Relaxed structures from a DFT study of these cases:
- Ge on In's site with added H near the interface of amorphous HfO2 on amorphous In3GaZn2O8
- Ge on In's site near the interface of amorphous HfO2 on amorphous In3GaZn2O8

They can include metastable forms and reference structures, such as a clean host or a free molecule. Learned potentials proposed many of the starting structures, and made any amorphous part.

A periodic cell (Ga10GeHHf40In29O160Zn20, charge +2), relaxed in r2SCAN:
261
Lattice="11 0 0 0 11 0 0 0 26.6804" pbc="T T T"
O 4.362 5.743 0.329
In 1.738 9.252 0.262
O 5.075 0.017 0.52
Ga 0.859 4.081 0.747
O 3.488 8.263 0.734
O 10.539 5.4 0.917
In 9.653 1.829 0.952
Zn 5.071 1.885 1.071
O 0.42 7.795 1.135
O 7.023 5.306 1.429
Zn 6.929 7.395 1.415
O 7.435 9.645 1.477
O 8.877 7.343 1.595
In 9.638 9.391 1.795
O 0.606 2.61 1.921
O 0.727 10.218 1.919
In 1.913 0.955 1.966
O 1.964 5.046 1.996
In 4.883 9.508 1.955
In 3.681 6.509 2.111
Zn 7.235 0.429 2.213
In 8.908 5.263 2.328
O 3.588 2.167 2.424
Zn 5.936 4.117 2.436
Ga 0.757 6.457 2.404
O 9.254 0.405 2.48
O 6.436 2.274 2.497
O 9.167 3.202 2.78
O 5.414 7.615 2.769
O 3.156 10.418 2.951
Zn 3.041 3.807 3.296
O 2.14 7.33 3.314
O 4.622 5.02 3.469
O 5.817 10.719 3.532
O 10.546 5.904 3.673
In 1.572 9.245 3.709
Zn 4.278 0.872 3.817
Zn 7.763 2.399 3.936
O 10.299 9.09 3.905
In 0.015 3.413 3.974
O 7.939 5.636 4.229
O 0.702 1.309 4.287
In 9.991 0.127 4.512
In 5.814 6.567 4.633
In 9.284 7.376 4.675
O 1.886 3.919 4.826
O 8.058 0.684 4.944
O 7.322 8.073 4.954
In 6.676 9.947 5.286
O 3.546 1.36 5.491
O 7.109 3.077 5.661
O 9.861 3.715 5.676
O 3.889 6.896 5.698
Ga 8.147 4.635 5.816
O 1.906 9.283 5.782
In 1.585 1.239 6.216
In 2.627 5.274 6.208
O 6.336 5.431 6.299
O 4.797 9.719 6.368
O 10.734 0.045 6.55
Ga 3.417 8.466 6.506
O 10.019 7.916 6.558
Zn 5.505 3.592 6.813
Ga 4.305 0.434 6.897
In 7.673 1.44 6.942
Zn 0.388 9.2 7.002
O 7.496 10.374 7.174
O 5.603 1.611 7.425
O 3.826 4.214 7.497
O 8.811 5.354 7.467
O 1.106 5.512 7.588
In 10.607 3.993 7.695
O 2.785 0.332 7.923
O 0.89 2.272 7.945
Ga 9.281 7.069 7.958
O 9.109 2.351 8.089
Zn 6.636 6.013 8.052
O 2.997 8.054 8.3
In 10.381 0.615 8.556
O 7.652 7.576 8.755
O 6.347 4.152 8.853
Zn 1.569 6.777 8.999
O 0.588 9.695 8.954
In 7.066 9.7 9.042
H 4.593 7.225 9.07
O 10.555 7.078 9.344
Zn 5.445 1.378 9.428
Zn 2.195 1.932 9.359
O 5.251 6.59 9.434
In 4.337 4.514 9.499
In 2.777 9.806 9.491
O 5.07 10.432 9.595
O 7.311 1.248 9.72
In 8.026 3.36 9.747
O 9.062 10.102 9.661
O 10.019 4.288 9.819
O 4.015 2.504 9.934
Ga 10.388 8.863 10.223
O 2.911 5.827 10.45
O 10.449 1.205 10.52
O 2.393 0.396 10.787
Ga 9.77 5.93 10.794
In 6.891 7.083 10.912
O 1.608 7.895 11.019
O 1.617 2.969 11.118
O 7.92 5.317 11.155
O 6.797 9.117 11.184
In 8.541 0.603 11.266
O 9.137 7.673 11.259
O 3.856 8.892 11.28
Ge 3.304 7.25 11.544
Ga 5.267 10.115 11.546
In 10.589 3.031 11.615
Zn 0.782 0.371 11.829
O 8.491 2.734 11.776
In 3.584 1.88 11.969
O 10.717 9.677 11.992
O 5.473 0.887 12.225
O 3.953 3.975 12.25
In 1.99 4.708 12.165
O 10.863 5.292 12.185
O 5.071 6.742 12.311
Zn 7.973 4.247 12.886
In 1.046 8.389 12.989
In 8.89 8.769 13.012
O 10.78 1.459 13.134
O 2.58 6.643 13.146
O 8.062 10.724 13.061
Ga 4.879 5.123 13.285
O 2.552 0.963 13.564
O 5.125 9.835 13.581
O 6.342 4.207 13.807
O 7.533 7.51 13.895
O 10.445 7.507 13.926
Zn 5.725 8.015 13.909
O 1.12 3.9 13.96
Hf 6.296 0.427 14.247
O 9.141 4.531 14.403
Hf 10.86 5.565 14.39
Zn 3.34 10.371 14.379
Zn 9.702 0.678 14.664
Hf 1.107 1.981 14.718
O 2.188 8.757 14.684
O 4.251 5.349 15.027
O 5.161 1.946 15.073
O 8.001 0.427 15.421
O 0.422 10.9 15.353
Zn 8.179 6.721 15.521
Hf 3.103 7.034 15.465
O 4.87 8.011 15.639
O 10.359 2.379 15.665
Hf 5.768 3.913 15.786
O 1.396 5.966 15.766
O 5.724 10.73 16.112
O 2.408 2.373 16.217
O 9.904 5.939 16.248
O 3.033 10.725 16.298
O 7.422 2.811 16.379
Hf 9.2 3.847 16.449
O 6.893 5.462 16.393
Hf 1.286 9.75 16.722
Hf 4.285 1.205 16.847
O 7.635 7.979 16.99
Hf 5.797 8.947 17.201
O 4.586 3.418 17.336
O 2.482 7.841 17.291
Hf 7.776 0.944 17.351
O 10.773 8.278 17.376
O 0.111 4.12 17.56
Hf 0.574 6.382 17.647
O 9.475 10.703 17.666
Hf 2.003 3.321 17.913
O 9.21 2.105 18.246
O 8.596 4.654 18.219
O 5.91 1.279 18.284
Hf 9.018 8.822 18.333
Hf 7.05 6.027 18.358
O 5.288 7.395 18.402
O 4.476 9.913 18.514
O 7.199 10.048 18.49
O 1.254 10.689 18.489
O 3.331 1.869 18.668
O 2.146 5.205 18.678
O 0.862 2.158 19.121
Hf 10.455 0.58 19.257
O 5.952 4.815 19.335
Hf 5.216 2.998 19.446
Hf 10.036 3.698 19.442
Hf 3.597 8.165 19.4
O 10.656 5.887 19.491
O 8.321 7.209 19.478
O 1.491 7.742 19.755
O 9.997 9.495 19.994
Hf 5.879 10.707 20.039
Hf 2.48 0.689 20.113
O 6.816 2.432 20.483
Hf 1.521 5.8 20.639
O 3.625 6.562 20.633
O 4.503 1.048 20.721
O 9.799 1.97 20.712
O 8.698 4.522 20.73
O 2.705 9.731 20.744
O 5.062 9.038 20.899
O 0.611 0.202 21.016
O 0.477 4.012 21.031
O 4.275 3.69 21.134
Hf 9.282 6.366 21.148
Hf 0.69 9.085 21.204
O 7.324 10.653 21.369
O 2.284 1.94 21.726
O 0.097 6.989 21.872
Hf 7.488 3.47 21.984
Hf 0.297 2.163 22.097
O 8.017 7.628 22.088
Hf 4.402 5.499 22.213
O 6.418 5.196 22.381
O 2.261 5.649 22.527
Hf 3.898 9.142 22.607
Hf 4.147 2.157 22.657
Hf 8.201 9.539 22.671
O 1.958 8.572 22.827
O 10.216 9.403 22.8
O 4.203 0.04 23.115
O 8.874 5.388 23.083
O 6.193 2.356 23.248
O 8.906 2.621 23.274
O 4.795 7.371 23.266
O 4.039 4.061 23.62
O 0.599 0.684 23.725
O 0.445 3.266 23.819
Hf 7.271 6.588 23.804
Hf 1.361 6.868 23.834
O 7.277 8.649 24.27
O 8.62 10.928 24.26
Hf 9.731 4.217 24.546
O 3.221 1.841 24.56
Hf 7.528 1.713 24.688
Hf 10.514 10.252 24.695
O 6.143 0.192 24.928
O 10.943 5.912 24.91
O 3.75 9.204 24.861
O 5.767 5.799 24.995
O 2.813 6.304 25.057
O 0.594 8.504 25.244
Hf 4.138 0.126 25.264
Hf 1.183 1.9 25.268
O 8.059 3.513 25.497
O 8.418 6.267 25.501
Hf 3.877 4.316 25.595
Hf 4.498 7.384 25.593
Hf 7.296 9.889 26.076
O 10.861 0.566 26.208
O 10.615 3.129 26.204
O 9.302 9.152 26.22
O 5.316 3.147 26.34
O 2.191 3.506 26.289
Zn 6.777 4.699 26.303
Hf 10.048 7.118 26.356
O 2.4 0.314 26.513
O 6.049 8.295 26.565
O 7.939 0.964 26.657

A periodic cell (Ga10GeHHf40In29O160Zn20, charge +2), relaxed in r2SCAN:
261
Lattice="11 0 0 0 11 0 0 0 26.6804" pbc="T T T"
O 4.35 5.749 0.331
In 1.723 9.257 0.264
O 5.058 0.027 0.528
Ga 0.845 4.083 0.748
O 3.475 8.27 0.732
In 9.642 1.835 0.949
O 10.517 5.397 0.917
Zn 5.022 1.896 1.081
O 0.405 7.793 1.136
O 7.004 5.31 1.417
Zn 6.907 7.397 1.42
O 7.419 9.644 1.469
O 8.856 7.341 1.609
In 9.611 9.395 1.785
O 0.578 2.619 1.923
O 0.695 10.225 1.91
In 1.882 0.963 1.978
O 1.943 5.052 1.994
In 4.855 9.514 1.96
In 3.653 6.516 2.108
Zn 7.196 0.442 2.164
In 8.879 5.251 2.324
O 3.557 2.173 2.44
Zn 5.904 4.129 2.418
Ga 0.726 6.452 2.407
O 9.218 0.413 2.469
O 6.415 2.288 2.476
O 9.141 3.198 2.797
O 5.387 7.618 2.767
O 3.123 10.421 2.953
Zn 3.011 3.816 3.31
O 2.107 7.333 3.311
O 4.597 5.021 3.467
O 5.789 10.734 3.519
O 10.505 5.898 3.67
In 1.53 9.246 3.691
Zn 4.239 0.867 3.837
Zn 7.715 2.384 3.927
O 10.256 9.093 3.891
In 10.986 3.42 3.991
O 7.883 5.623 4.232
O 0.682 1.313 4.275
In 9.947 0.143 4.481
In 5.76 6.561 4.648
In 9.219 7.377 4.629
O 1.848 3.963 4.825
O 8.007 0.675 4.947
O 7.262 8.065 4.959
In 6.635 9.946 5.281
O 3.51 1.401 5.503
O 7.045 3.065 5.653
O 9.815 3.712 5.691
O 3.833 6.916 5.672
Ga 8.094 4.616 5.808
O 1.847 9.313 5.761
In 1.533 1.185 6.222
In 2.578 5.305 6.228
O 6.254 5.412 6.328
O 4.741 9.752 6.317
O 10.636 0.062 6.505
O 9.911 7.905 6.524
Ga 3.369 8.495 6.48
Zn 5.408 3.567 6.745
Ga 4.261 0.45 6.901
In 7.625 1.424 6.936
Zn 0.28 9.198 6.923
O 7.424 10.359 7.201
O 5.563 1.624 7.451
O 3.796 4.24 7.512
O 8.709 5.328 7.472
O 1.065 5.511 7.61
In 10.564 3.981 7.707
O 2.737 0.307 7.911
O 0.829 2.242 7.938
Ga 9.163 7.069 7.924
O 9.03 2.343 8.108
Zn 6.662 5.91 8.097
O 2.995 8.048 8.257
In 10.306 0.583 8.55
O 7.517 7.528 8.775
O 0.504 9.749 8.811
O 6.267 4.246 9.03
Zn 1.506 6.796 9.017
In 7.024 9.7 9.086
H 4.551 7.405 9.154
Zn 2.129 1.842 9.348
O 10.397 7.004 9.274
Zn 5.403 1.269 9.45
In 4.234 4.408 9.541
In 2.638 9.735 9.49
O 4.955 10.339 9.631
O 7.269 1.181 9.747
O 9.057 10.023 9.707
In 7.979 3.324 9.793
O 10.005 4.23 9.808
O 3.965 2.398 9.89
O 5.042 6.935 9.876
Ga 10.505 8.808 10.23
O 2.866 5.827 10.405
O 10.437 1.171 10.521
O 1.282 8.051 10.648
O 2.357 0.341 10.79
Ga 9.806 5.9 10.774
In 7.102 7.142 11.002
O 1.649 2.954 11.121
O 7.988 5.295 11.186
O 6.736 9.146 11.193
In 8.539 0.529 11.278
O 9.211 7.67 11.333
Ge 3.839 7.067 11.396
O 3.651 8.82 11.479
In 10.597 3.008 11.58
Ga 5.16 10.058 11.57
O 8.483 2.682 11.783
Zn 0.776 0.365 11.874
In 3.562 1.865 11.941
O 4.045 4.006 12.1
In 2.025 4.728 12.127
O 10.807 9.687 12.089
O 5.423 0.844 12.23
O 10.896 5.234 12.159
O 5.344 6.667 12.403
In 1.326 8.304 12.735
Zn 8.024 4.209 12.908
O 2.768 6.625 12.915
O 10.808 1.508 13.144
In 9.149 8.779 13.124
O 8.116 10.687 13.103
Ga 4.944 5.026 13.298
O 2.582 0.961 13.565
O 5.164 9.799 13.598
O 6.388 4.097 13.834
O 10.728 7.469 13.846
O 7.704 7.572 13.946
O 1.226 3.917 13.957
Zn 5.89 8.041 13.986
Hf 6.325 0.41 14.24
O 9.178 4.56 14.411
Hf 10.94 5.556 14.384
Zn 3.36 10.346 14.352
O 2.276 8.7 14.59
Zn 9.73 0.701 14.657
Hf 1.152 1.996 14.711
O 4.281 5.32 14.999
O 5.194 1.925 15.107
O 8.026 0.486 15.425
O 0.452 10.918 15.361
Hf 3.162 7.054 15.455
Zn 8.242 6.698 15.556
O 10.408 2.404 15.659
O 4.956 7.967 15.666
Hf 5.797 3.9 15.82
O 1.477 5.952 15.766
O 5.769 10.703 16.108
O 2.444 2.341 16.227
O 9.979 5.951 16.238
O 3.071 10.686 16.277
O 7.458 2.837 16.42
Hf 9.25 3.857 16.445
O 6.906 5.477 16.395
Hf 1.31 9.755 16.713
Hf 4.307 1.17 16.852
O 7.676 7.971 17.012
Hf 5.842 8.946 17.223
O 2.526 7.845 17.275
Hf 7.809 0.958 17.357
O 4.583 3.423 17.351
O 10.812 8.281 17.375
O 0.162 4.127 17.559
Hf 0.634 6.386 17.638
O 9.503 10.708 17.665
Hf 2.057 3.321 17.91
O 9.257 2.116 18.241
O 8.647 4.68 18.208
O 5.937 1.278 18.282
Hf 9.058 8.824 18.338
Hf 7.085 6.031 18.364
O 5.325 7.401 18.431
O 4.506 9.927 18.515
O 7.235 10.05 18.505
O 1.283 10.692 18.478
O 3.363 1.854 18.671
O 2.189 5.207 18.687
O 0.903 2.165 19.124
Hf 10.49 0.59 19.25
O 5.992 4.801 19.326
Hf 5.237 2.994 19.449
Hf 10.078 3.709 19.437
Hf 3.633 8.175 19.41
O 10.694 5.894 19.487
O 8.354 7.215 19.488
O 1.524 7.749 19.751
O 10.027 9.504 19.996
Hf 5.909 10.721 20.044
Hf 2.505 0.692 20.119
O 6.84 2.419 20.482
Hf 1.549 5.805 20.635
O 3.651 6.573 20.645
O 4.526 1.053 20.731
O 9.829 1.977 20.706
O 8.72 4.521 20.72
O 2.728 9.735 20.75
O 5.085 9.052 20.906
O 0.636 0.206 21.014
O 0.499 4.02 21.035
O 4.298 3.696 21.135
Hf 9.306 6.364 21.148
Hf 0.713 9.089 21.203
O 7.349 10.661 21.378
O 2.304 1.946 21.729
O 0.118 6.995 21.87
Hf 7.508 3.471 21.977
Hf 0.317 2.168 22.096
O 8.035 7.62 22.089
Hf 4.415 5.5 22.223
O 6.43 5.194 22.38
O 2.275 5.654 22.529
Hf 3.913 9.147 22.612
Hf 4.161 2.161 22.664
Hf 8.218 9.532 22.668
O 1.974 8.575 22.83
O 10.232 9.405 22.798
O 4.206 0.046 23.121
O 8.882 5.381 23.079
O 6.206 2.359 23.245
O 8.915 2.618 23.272
O 4.812 7.375 23.271
O 4.045 4.059 23.624
O 0.607 0.686 23.726
O 0.451 3.268 23.821
Hf 7.274 6.585 23.801
Hf 1.362 6.871 23.829
O 7.285 8.646 24.265
O 8.623 10.922 24.26
Hf 9.733 4.215 24.545
O 3.223 1.846 24.567
Hf 7.533 1.707 24.681
Hf 10.52 10.254 24.692
O 6.141 0.192 24.932
O 10.944 5.915 24.911
O 3.755 9.206 24.86
O 5.764 5.796 24.994
O 2.812 6.304 25.052
O 0.594 8.506 25.243
Hf 4.135 0.128 25.27
Hf 1.183 1.901 25.272
O 8.057 3.507 25.494
O 8.417 6.26 25.497
Hf 3.865 4.32 25.597
Hf 4.495 7.383 25.591
Hf 7.294 9.88 26.065
O 10.852 0.57 26.205
O 10.61 3.13 26.202
O 9.299 9.146 26.219
O 2.182 3.508 26.296
Zn 6.77 4.689 26.294
O 5.3 3.157 26.354
Hf 10.042 7.113 26.356
O 2.389 0.317 26.516
O 6.045 8.294 26.555
O 7.933 0.961 26.656

A periodic cell (Ga10GeHHf40In29O160Zn20, charge +2), relaxed in r2SCAN:
261
Lattice="11 0 0 0 11 0 0 0 26.6804" pbc="T T T"
In 1.722 9.254 0.247
O 4.347 5.758 0.327
O 5.047 0.039 0.526
Ga 0.843 4.083 0.748
O 3.47 8.272 0.73
O 10.521 5.401 0.924
In 9.642 1.836 0.952
Zn 5.015 1.901 1.076
O 0.409 7.796 1.137
O 7.009 5.325 1.407
Zn 6.91 7.405 1.401
O 7.415 9.643 1.457
O 8.86 7.345 1.6
In 9.592 9.401 1.784
In 1.883 0.961 1.945
O 0.574 2.615 1.924
In 4.853 9.516 1.942
O 0.675 10.236 1.885
O 1.942 5.05 1.995
Zn 7.191 0.462 2.113
In 3.649 6.519 2.104
In 8.877 5.257 2.322
O 3.548 2.17 2.424
Zn 5.896 4.128 2.368
Ga 0.724 6.448 2.401
O 9.205 0.417 2.48
O 6.409 2.294 2.478
O 9.128 3.2 2.793
O 5.389 7.621 2.753
O 3.109 10.415 2.944
Zn 3.011 3.811 3.298
O 2.102 7.336 3.309
O 4.6 5.012 3.437
O 5.792 10.75 3.481
In 1.491 9.249 3.643
O 10.508 5.904 3.674
Zn 4.234 0.865 3.814
Zn 7.699 2.382 3.94
O 10.245 9.099 3.897
In 10.97 3.417 3.978
O 7.894 5.616 4.232
O 0.653 1.316 4.286
In 9.935 0.144 4.498
In 5.802 6.54 4.598
In 9.238 7.369 4.655
O 1.838 3.939 4.811
O 7.283 8.072 4.921
O 8.008 0.685 4.981
In 6.658 9.956 5.226
O 3.483 1.414 5.467
O 3.855 6.88 5.588
O 7.038 3.061 5.677
O 9.805 3.705 5.682
O 1.812 9.264 5.722
Ga 8.089 4.612 5.817
In 1.522 1.232 6.214
In 2.569 5.293 6.192
Ga 3.402 8.508 6.244
O 4.731 9.779 6.187
O 6.27 5.433 6.308
O 10.66 0.044 6.531
O 9.902 7.909 6.565
Ga 4.236 0.448 6.848
Zn 5.408 3.582 6.751
Zn 0.289 9.188 6.944
In 7.581 1.412 6.986
O 7.334 10.345 7.192
O 5.511 1.616 7.438
O 3.79 4.262 7.482
O 8.729 5.325 7.479
O 1.002 5.54 7.52
In 10.538 3.969 7.699
O 2.714 0.268 7.859
O 0.833 2.253 7.953
Ga 9.185 7.041 7.963
O 9.031 2.339 8.101
Zn 6.608 5.958 8.077
O 3.107 8.077 8.082
In 10.31 0.598 8.545
H 3.886 7.639 8.496
O 7.515 7.505 8.776
O 6.273 4.241 8.936
O 0.503 9.666 8.874
In 6.93 9.618 9.049
Zn 1.452 6.589 9.071
Zn 5.334 1.241 9.429
Zn 2.115 1.906 9.387
O 10.448 7.048 9.354
In 4.273 4.453 9.527
In 2.667 9.778 9.47
O 8.967 10.064 9.606
O 4.891 10.302 9.635
O 7.208 1.252 9.694
In 7.956 3.356 9.785
O 9.973 4.256 9.809
O 3.956 2.429 9.902
O 4.911 6.879 9.935
Ga 10.292 8.848 10.158
O 2.727 5.591 10.291
O 10.359 1.141 10.523
O 1.961 7.93 10.519
O 2.352 0.364 10.763
Ga 9.71 5.899 10.826
In 6.871 7.088 11.02
In 8.411 0.547 11.233
O 1.586 2.878 11.156
O 7.91 5.285 11.183
Ge 3.613 7.179 11.205
O 6.741 9.169 11.164
O 9.078 7.674 11.285
In 10.548 2.986 11.607
Ga 5.184 10.06 11.635
Zn 0.746 0.345 11.799
O 8.445 2.683 11.787
O 3.735 8.91 11.82
O 10.934 9.52 11.866
In 3.591 1.86 11.961
In 2.008 4.676 12.094
O 5.479 0.846 12.219
O 4.019 3.977 12.163
O 10.847 5.223 12.157
O 5.312 6.729 12.507
In 1.444 8.324 12.729
O 2.712 6.585 12.79
Zn 7.977 4.218 12.921
O 10.84 1.44 13.126
In 9.167 8.745 13.084
O 8.232 10.679 13.077
Ga 4.902 5.094 13.292
O 2.624 0.939 13.577
O 5.295 9.856 13.728
O 6.34 4.116 13.831
O 10.78 7.49 13.775
O 1.198 3.91 13.95
O 7.731 7.613 13.995
Zn 5.873 8.005 13.972
Hf 6.379 0.451 14.28
O 9.184 4.549 14.392
Hf 10.945 5.568 14.361
Zn 3.428 10.328 14.358
Zn 9.769 0.657 14.634
O 2.323 8.68 14.624
Hf 1.175 1.981 14.693
O 4.264 5.335 15.031
O 5.18 1.921 15.11
O 8.083 0.448 15.419
O 0.49 10.896 15.355
Hf 3.196 7.063 15.53
O 10.419 2.382 15.634
Zn 8.238 6.704 15.57
O 4.981 7.998 15.695
Hf 5.784 3.909 15.805
O 1.474 5.981 15.751
O 2.442 2.327 16.227
O 9.979 5.948 16.214
O 5.867 10.783 16.208
O 3.12 10.671 16.289
O 7.457 2.816 16.382
Hf 9.253 3.831 16.416
O 6.897 5.476 16.397
Hf 1.346 9.753 16.719
Hf 4.328 1.177 16.875
O 7.683 7.967 17.04
Hf 5.862 8.961 17.244
Hf 7.799 0.932 17.346
O 2.559 7.846 17.326
O 4.583 3.419 17.354
O 10.832 8.275 17.376
O 0.16 4.122 17.541
Hf 0.615 6.363 17.621
O 9.51 10.701 17.663
Hf 2.059 3.315 17.903
O 9.251 2.109 18.23
O 8.652 4.674 18.182
O 5.95 1.297 18.325
Hf 9.077 8.821 18.344
Hf 7.094 6.032 18.363
O 5.341 7.416 18.452
O 4.519 9.94 18.537
O 7.256 10.053 18.541
O 1.294 10.697 18.48
O 3.363 1.862 18.684
O 2.18 5.207 18.675
O 0.899 2.17 19.119
Hf 10.492 0.592 19.243
O 5.993 4.811 19.327
Hf 10.07 3.705 19.422
Hf 3.642 8.184 19.419
Hf 5.239 3.006 19.457
O 10.695 5.893 19.481
O 8.366 7.21 19.493
O 1.529 7.758 19.779
O 10.032 9.508 20.003
Hf 2.508 0.699 20.128
Hf 5.919 10.74 20.061
O 6.831 2.435 20.511
Hf 1.55 5.809 20.626
O 3.655 6.57 20.639
O 4.524 1.063 20.747
O 9.824 1.978 20.698
O 8.713 4.522 20.705
O 2.734 9.745 20.763
O 5.095 9.064 20.925
O 0.636 0.214 21.013
O 0.488 4.024 21.033
O 4.288 3.705 21.14
Hf 9.311 6.358 21.143
Hf 0.718 9.095 21.208
O 7.353 10.682 21.401
O 2.3 1.955 21.736
O 0.116 6.992 21.876
Hf 7.516 3.486 21.989
Hf 0.311 2.176 22.088
O 8.043 7.618 22.091
Hf 4.412 5.507 22.22
O 6.426 5.204 22.38
O 2.274 5.654 22.523
Hf 3.913 9.158 22.615
Hf 4.161 2.172 22.664
Hf 8.222 9.53 22.666
O 1.973 8.577 22.837
O 10.234 9.409 22.802
O 4.205 0.056 23.128
O 8.873 5.366 23.074
O 6.208 2.373 23.26
O 8.922 2.612 23.276
O 4.803 7.382 23.277
O 4.045 4.068 23.627
O 0.607 0.689 23.724
O 0.452 3.274 23.82
Hf 7.274 6.586 23.797
Hf 1.357 6.869 23.819
O 7.284 8.646 24.262
O 8.62 10.918 24.267
Hf 9.735 4.217 24.547
O 3.225 1.858 24.574
Hf 7.536 1.71 24.678
Hf 10.521 10.259 24.69
O 6.142 0.196 24.934
O 10.943 5.915 24.911
O 3.746 9.214 24.866
O 5.766 5.804 24.992
O 2.807 6.303 25.05
O 0.589 8.505 25.241
Hf 4.134 0.136 25.267
Hf 1.18 1.909 25.264
O 8.059 3.506 25.496
O 8.42 6.262 25.492
Hf 3.859 4.326 25.597
Hf 4.49 7.386 25.581
Hf 7.297 9.877 26.051
O 10.847 0.582 26.201
O 10.61 3.137 26.204
O 9.301 9.149 26.217
O 2.182 3.507 26.301
Zn 6.776 4.699 26.283
O 5.301 3.177 26.37
Hf 10.044 7.119 26.354
O 2.382 0.315 26.508
O 6.036 8.304 26.547
O 7.927 0.963 26.666
